Relaxed structures from a DFT study of GaMe3 adsorbed on amorphous Si3N4 with 4.3 NH2 and 4.3 NH per nm²

They can include metastable forms and reference structures, such as a clean host or a free molecule. Learned potentials proposed many of the starting structures, and made any amorphous part.

A slab (C3GaH37N46Si31), relaxed in r2SCAN+rVV10 with the first 39 atoms held:
118
Lattice="10.7284 0 0 0.5929 10.8538 0 0 0 30" pbc="T T F"
H 2.188 4.547 5
H 5.754 2.33 5.18
H 10.494 4.261 5.169
H 3.997 7.335 5.398
H 6.981 8.052 5.417
H 3.483 2.948 5.589
H 6.258 10.457 5.727
H 5.228 4.859 5.786
Si 1.007 4.577 5.898
H 1.956 8.568 6.009
H 10.335 1.802 6.179
N 3.734 6.919 6.282
Si 5.192 1.868 6.478
N 3.711 2.662 6.536
N 8.811 6.255 6.483
H 2.967 10.382 6.474
N 5.474 0.144 6.553
H 8.732 0.884 6.606
H 11.187 8.916 6.608
N 0.959 6.191 6.706
Si 7.428 7.49 6.714
N 8.138 0.096 6.828
Si 4.791 5.75 6.882
Si 2.231 7.385 6.867
N 10.335 8.554 7.019
N 1.193 3.546 7.276
Si 10.277 6.88 7.401
N 3.258 10.443 7.433
Si 10.619 2.415 7.501
N 6.178 6.616 7.522
Si 6.697 0.455 7.707
N 6.376 2.136 7.84
Si 2.889 3.427 7.774
Si 9.291 9.658 7.783
Si 8.696 4.95 7.914
N 7.897 8.588 7.904
N 9.094 3.269 7.985
N 3.942 4.813 8.137
N 2.371 7.853 8.543
Si 2.265 0.794 8.615
N 0.545 1.14 8.556
Si 3.489 9.262 8.631
Si 7.493 3.031 8.838
N 9.803 5.961 8.789
N 7.276 4.744 8.894
N 3.075 2.264 8.999
N 4.982 8.625 8.998
Si 6.638 8.921 9.041
Si 6.426 6.206 9.219
N 7.104 10.534 9.34
N 9.647 10.534 9.305
Si 3.93 5.094 9.822
N 3.432 10.562 9.807
Si 10.529 0.268 9.888
Si 1.97 7.078 10.101
N 7.025 7.6 10.115
N 5.012 6.285 10.24
N 2.311 5.349 10.301
N 7.782 2.461 10.457
Si 10.029 5.752 10.454
Si 8.43 10.348 10.503
Si 3.659 2.446 10.62
N 4.643 3.787 10.59
Si 4.712 7.946 10.622
N 0.974 9.681 10.595
N 10.52 4.116 10.842
N 0.388 7.051 10.761
N 3.037 8 11.136
N 4.738 1.268 11.245
N 10.482 1.357 11.255
Si 9.416 2.761 11.279
N 8.977 8.871 11.338
Si 4.375 10.707 11.27
Si 1.454 4.242 11.356
Si 10.644 8.583 11.41
Si 6.444 1.776 11.548
H 5.099 4.008 11.47
N 8.725 6.038 11.523
N 2.224 2.707 11.581
Si 7.927 7.533 11.555
N 5.249 9.278 11.601
Si 2.146 9.374 11.836
N 7.377 0.386 11.894
Si 1.261 1.404 12.226
H 8.59 5.342 12.25
N 2.934 10.843 12.31
H 5.836 9.149 12.42
H 7.857 10.671 12.721
N 6.19 2.867 12.833
N 8.991 3.18 12.91
H 1.291 6.01 12.851
N 0.858 8.821 12.865
N 1.462 5.012 12.979
H 4.853 5.668 12.96
H 6.86 3.553 13.14
N 7.109 7.759 13.055
H 6.384 7.112 13.348
H 8.404 2.489 13.364
H 5.368 2.807 13.412
H 9.85 3.191 13.458
H 0.666 4.672 13.515
H 4.142 7.122 13.682
H 0.945 8.198 13.654
N 0.73 1.864 13.802
H 7.721 7.952 13.836
C 4.424 6.084 13.876
H 10.758 1.238 14.183
H 3.497 2.451 14.158
H 1.482 1.951 14.476
Ga 2.915 4.999 14.564
H 5.196 6.073 14.654
C 3.468 3.137 15.01
H 4.477 3.178 15.432
H 1.449 6.902 15.59
H 2.84 2.687 15.785
C 1.728 5.886 15.885
H 0.804 5.322 16.051
H 2.225 5.968 16.855

A slab (C3GaH37N46Si31), relaxed in r2SCAN+rVV10 with the first 39 atoms held:
118
Lattice="10.7284 0 0 0.5929 10.8538 0 0 0 30" pbc="T T F"
H 2.188 4.547 5
H 5.754 2.33 5.18
H 10.494 4.261 5.169
H 3.997 7.335 5.398
H 6.981 8.052 5.417
H 3.483 2.948 5.589
H 6.258 10.457 5.727
H 5.228 4.859 5.786
Si 1.007 4.577 5.898
H 1.956 8.568 6.009
H 10.335 1.802 6.179
N 3.734 6.919 6.282
Si 5.192 1.868 6.478
N 3.711 2.662 6.536
N 8.811 6.255 6.483
H 2.967 10.382 6.474
N 5.474 0.144 6.553
H 8.732 0.884 6.606
H 11.187 8.916 6.608
N 0.959 6.191 6.706
Si 7.428 7.49 6.714
N 8.138 0.096 6.828
Si 4.791 5.75 6.882
Si 2.231 7.385 6.867
N 10.335 8.554 7.019
N 1.193 3.546 7.276
Si 10.277 6.88 7.401
N 3.258 10.443 7.433
Si 10.619 2.415 7.501
N 6.178 6.616 7.522
Si 6.697 0.455 7.707
N 6.376 2.136 7.84
Si 2.889 3.427 7.774
Si 9.291 9.658 7.783
Si 8.696 4.95 7.914
N 7.897 8.588 7.904
N 9.094 3.269 7.985
N 3.942 4.813 8.137
N 2.371 7.853 8.543
Si 2.265 0.794 8.615
N 0.545 1.14 8.556
Si 3.489 9.262 8.631
Si 7.493 3.031 8.838
N 9.803 5.96 8.789
N 7.276 4.744 8.894
N 3.076 2.263 8.999
N 4.982 8.625 8.998
Si 6.638 8.921 9.041
Si 6.426 6.206 9.219
N 7.104 10.534 9.34
N 9.647 10.535 9.305
Si 3.93 5.094 9.822
N 3.433 10.562 9.807
Si 10.529 0.268 9.888
Si 1.97 7.078 10.101
N 7.025 7.6 10.115
N 5.012 6.285 10.24
N 2.311 5.349 10.302
N 7.782 2.461 10.458
Si 10.029 5.752 10.453
Si 8.43 10.348 10.502
Si 3.659 2.446 10.62
N 4.642 3.787 10.591
Si 4.712 7.946 10.622
N 0.973 9.681 10.595
N 10.52 4.116 10.842
N 0.388 7.051 10.761
N 3.037 8 11.136
N 4.738 1.268 11.245
N 10.481 1.357 11.255
Si 9.416 2.761 11.28
N 8.977 8.872 11.337
Si 4.375 10.707 11.271
Si 1.454 4.241 11.356
Si 10.644 8.583 11.41
Si 6.444 1.776 11.549
H 5.099 4.007 11.471
N 8.725 6.038 11.522
N 2.224 2.706 11.581
Si 7.928 7.534 11.555
N 5.249 9.279 11.601
Si 2.146 9.374 11.836
N 7.377 0.386 11.893
Si 1.261 1.404 12.226
H 8.59 5.342 12.249
N 2.933 10.843 12.311
H 5.837 9.149 12.42
H 7.858 10.671 12.721
N 6.19 2.867 12.834
N 8.99 3.183 12.909
H 4.85 5.663 12.949
H 1.29 6.008 12.854
N 0.859 8.821 12.865
N 1.461 5.01 12.98
H 6.857 3.558 13.137
N 7.109 7.759 13.054
H 6.385 7.112 13.348
H 8.403 2.491 13.363
H 5.366 2.809 13.412
H 9.847 3.194 13.46
H 0.665 4.668 13.516
H 4.152 7.117 13.683
H 0.946 8.198 13.654
N 0.728 1.864 13.8
H 7.722 7.952 13.836
C 4.428 6.077 13.869
H 10.754 1.239 14.18
H 3.499 2.449 14.166
H 1.477 1.95 14.476
Ga 2.917 4.998 14.56
H 5.204 6.055 14.643
C 3.461 3.136 15.016
H 4.466 3.177 15.45
H 1.464 6.912 15.584
H 2.823 2.689 15.784
C 1.735 5.894 15.881
H 0.807 5.338 16.047
H 2.232 5.974 16.852

A slab (C3GaH37N46Si31), relaxed in r2SCAN+rVV10 with the first 39 atoms held:
118
Lattice="10.7284 0 0 0.5929 10.8538 0 0 0 30" pbc="T T F"
H 2.188 4.547 5
H 5.754 2.33 5.18
H 10.494 4.261 5.169
H 3.997 7.335 5.398
H 6.981 8.052 5.417
H 3.483 2.948 5.589
H 6.258 10.457 5.727
H 5.228 4.859 5.786
Si 1.007 4.577 5.898
H 1.956 8.568 6.009
H 10.335 1.802 6.179
N 3.734 6.919 6.282
Si 5.192 1.868 6.478
N 3.711 2.662 6.536
N 8.811 6.255 6.483
H 2.967 10.382 6.474
N 5.474 0.144 6.553
H 8.732 0.884 6.606
H 11.187 8.916 6.608
N 0.959 6.191 6.706
Si 7.428 7.49 6.714
N 8.138 0.096 6.828
Si 4.791 5.75 6.882
Si 2.231 7.385 6.867
N 10.335 8.554 7.019
N 1.193 3.546 7.276
Si 10.277 6.88 7.401
N 3.258 10.443 7.433
Si 10.619 2.415 7.501
N 6.178 6.616 7.522
Si 6.697 0.455 7.707
N 6.376 2.136 7.84
Si 2.889 3.427 7.774
Si 9.291 9.658 7.783
Si 8.696 4.95 7.914
N 7.897 8.588 7.904
N 9.094 3.269 7.985
N 3.942 4.813 8.137
N 2.371 7.853 8.543
Si 2.248 0.793 8.614
N 0.529 1.144 8.573
Si 3.474 9.262 8.638
Si 7.492 3.033 8.848
N 9.797 5.954 8.785
N 7.276 4.751 8.898
N 3.073 2.256 8.988
N 4.976 8.644 8.989
Si 6.624 8.936 9.009
Si 6.412 6.206 9.221
N 7.103 10.537 9.335
N 9.651 10.512 9.312
Si 3.93 5.077 9.822
N 3.379 10.557 9.817
Si 10.513 0.284 9.915
Si 2.007 7.065 10.096
N 5.001 6.275 10.228
N 6.935 7.652 10.159
N 2.319 5.341 10.295
N 7.771 2.468 10.472
Si 10.049 5.756 10.451
Si 8.425 10.302 10.495
Si 3.64 2.439 10.612
N 4.646 3.769 10.592
Si 4.793 7.95 10.629
N 0.402 7.07 10.671
N 0.937 9.712 10.681
N 10.524 4.127 10.865
N 3.078 8.012 11.131
N 4.703 1.243 11.226
N 10.449 1.367 11.292
Si 9.411 2.792 11.299
N 8.968 8.832 11.333
Si 4.31 10.702 11.289
Si 1.458 4.275 11.407
Si 10.632 8.536 11.376
Si 6.412 1.743 11.527
H 5.087 3.998 11.478
N 8.752 6.056 11.522
N 2.213 2.697 11.565
Si 7.889 7.504 11.585
N 5.21 9.289 11.695
Si 2.146 9.335 11.847
N 7.232 0.274 11.853
H 6.17 9.585 11.857
Si 1.248 1.425 12.245
H 8.532 5.309 12.174
N 2.881 10.825 12.341
H 7.578 0.034 12.771
N 6.182 2.798 12.844
N 8.967 3.225 12.918
N 1.488 5.129 12.914
N 0.906 8.56 12.879
N 6.977 7.427 13.024
H 1.147 7.592 13.112
H 6.867 3.466 13.159
H 2.399 5.5 13.158
H 6.237 8.071 13.254
H 8.502 2.495 13.448
H 9.804 3.455 13.446
H 5.405 2.663 13.47
H 9.267 0.247 13.647
H 1.114 4.642 13.72
N 0.809 1.951 13.826
H 7.473 7.127 13.853
H 0.12 1.384 14.306
H 9.738 6.831 14.329
H 1.612 2.039 14.439
H 8.641 10.161 14.537
C 9.658 10.563 14.577
Ga 10.956 9.066 14.84
C 10.091 7.316 15.246
H 2.477 10.294 15.218
H 9.092 0.429 15.402
H 10.778 6.618 15.732
H 2.601 8.617 15.749
C 1.942 9.491 15.73
H 9.23 7.442 15.911
H 1.784 9.797 16.768

A slab (C3GaH37N46Si31), relaxed in r2SCAN+rVV10 with the first 39 atoms held:
118
Lattice="10.7284 0 0 0.5929 10.8538 0 0 0 30" pbc="T T F"
H 2.188 4.547 5
H 5.754 2.33 5.18
H 10.494 4.261 5.169
H 3.997 7.335 5.398
H 6.981 8.052 5.417
H 3.483 2.948 5.589
H 6.258 10.457 5.727
H 5.228 4.859 5.786
Si 1.007 4.577 5.898
H 1.956 8.568 6.009
H 10.335 1.802 6.179
N 3.734 6.919 6.282
Si 5.192 1.868 6.478
N 3.711 2.662 6.536
N 8.811 6.255 6.483
H 2.967 10.382 6.474
N 5.474 0.144 6.553
H 8.732 0.884 6.606
H 11.187 8.916 6.608
N 0.959 6.191 6.706
Si 7.428 7.49 6.714
N 8.138 0.096 6.828
Si 4.791 5.75 6.882
Si 2.231 7.385 6.867
N 10.335 8.554 7.019
N 1.193 3.546 7.276
Si 10.277 6.88 7.401
N 3.258 10.443 7.433
Si 10.619 2.415 7.501
N 6.178 6.616 7.522
Si 6.697 0.455 7.707
N 6.376 2.136 7.84
Si 2.889 3.427 7.774
Si 9.291 9.658 7.783
Si 8.696 4.95 7.914
N 7.897 8.588 7.904
N 9.094 3.269 7.985
N 3.942 4.813 8.137
N 2.371 7.853 8.543
Si 2.257 0.792 8.619
N 0.535 1.141 8.569
Si 3.487 9.261 8.629
Si 7.495 3.032 8.841
N 9.803 5.946 8.783
N 7.273 4.743 8.889
N 3.077 2.256 8.991
N 4.981 8.628 8.999
Si 6.639 8.921 9.039
Si 6.43 6.204 9.219
N 7.103 10.534 9.34
N 9.648 10.514 9.321
Si 3.931 5.091 9.823
N 3.411 10.552 9.815
Si 10.514 0.288 9.912
Si 1.969 7.059 10.085
N 7.032 7.602 10.111
N 5.017 6.283 10.249
N 2.309 5.345 10.284
Si 10.032 5.749 10.45
N 7.78 2.472 10.464
Si 8.418 10.34 10.513
Si 3.649 2.448 10.614
N 4.642 3.784 10.588
Si 4.711 7.945 10.616
N 11.098 7.079 10.675
N 0.945 9.717 10.671
N 10.522 4.128 10.876
N 3.033 7.985 11.132
N 4.724 1.266 11.24
N 10.471 1.371 11.285
Si 9.417 2.783 11.304
Si 4.361 10.705 11.277
Si 1.458 4.277 11.405
Si 10.628 8.558 11.382
N 8.964 8.874 11.387
Si 6.433 1.779 11.54
H 5.103 3.993 11.471
N 8.719 6.034 11.508
N 2.223 2.706 11.568
Si 7.916 7.522 11.563
N 5.241 9.276 11.601
Si 2.154 9.349 11.836
N 7.348 0.383 11.882
Si 1.267 1.423 12.24
H 8.637 5.376 12.275
N 2.914 10.826 12.33
H 5.782 9.127 12.448
N 6.171 2.888 12.818
H 7.92 10.729 12.754
N 8.981 3.181 12.937
N 1.487 5.136 12.911
N 0.911 8.585 12.88
H 2.395 5.518 13.149
H 1.153 7.619 13.114
N 7.053 7.674 13.055
H 6.938 3.425 13.195
H 6.433 6.917 13.317
H 8.57 2.4 13.443
H 5.44 2.692 13.483
H 9.823 3.416 13.455
H 9.188 0.25 13.696
H 1.127 4.641 13.718
N 0.825 1.931 13.827
H 7.656 7.878 13.845
H 0.126 1.363 14.29
H 1.625 1.997 14.446
H 9.706 6.851 14.35
H 8.641 10.231 14.724
C 9.674 10.592 14.655
Ga 10.968 9.082 14.845
C 10.121 7.322 15.248
H 2.499 10.294 15.214
H 9.206 0.472 15.458
H 10.845 6.617 15.666
H 2.626 8.605 15.708
C 1.971 9.482 15.719
H 9.311 7.42 15.977
H 1.831 9.767 16.765

The free adsorbate (C3GaH9), relaxed in r2SCAN+rVV10:
13
C3GaH9
Ga -0.004 0.002 -0.004
C -1.434 0.881 1.007
H -1.345 0.646 2.071
H -2.406 0.496 0.687
H -1.44 1.964 0.891
C 1.202 1.062 -1.13
H 1.84 0.449 -1.766
H 1.847 1.674 -0.494
H 0.639 1.754 -1.76
C 0.228 -1.94 0.118
H 1.245 -2.18 0.44
H -0.472 -2.413 0.807
H 0.1 -2.395 -0.868
